Relaxed crystal structures

Sc2SiBr2 (P-3m1), relaxed in r2SCAN:
{"group": "P-3m1", "cell": {"a": 3.846, "c": 9.91}, "sites": [["Si", "1a", 0, 0, 0], ["Sc", "2d", "1/3", "2/3", 0.1531], ["Br", "2d", "1/3", "2/3", 0.6766]]}

Y2SiI2 (P-3m1), relaxed in r2SCAN:
{"group": "P-3m1", "cell": {"a": 4.228, "c": 10.91}, "sites": [["Si", "1a", 0, 0, 0], ["Y", "2d", "1/3", "2/3", 0.1421], ["I", "2d", "1/3", "2/3", 0.6737]]}

Ca2Si (P-62m), relaxed in r2SCAN:
{"group": "P-62m", "cell": {"a": 7.886, "c": 4.637}, "sites": [["Ca", "3f", 0.2571, 0, 0], ["Ca", "3g", 0.5829, 0, 0.5], ["Si", "2c", "1/3", "2/3", 0], ["Si", "1b", 0, 0, 0.5]]}

Ca2Si (P4/nmm), relaxed in r2SCAN:
{"group": "P4/nmm", "origin": 2, "cell": {"a": 4.773, "c": 7.601}, "sites": [["Ca", "2a", 0.75, 0.25, 0], ["Si", "2c", 0.25, 0.25, 0.24], ["Ca", "2c", 0.25, 0.25, 0.6274]]}
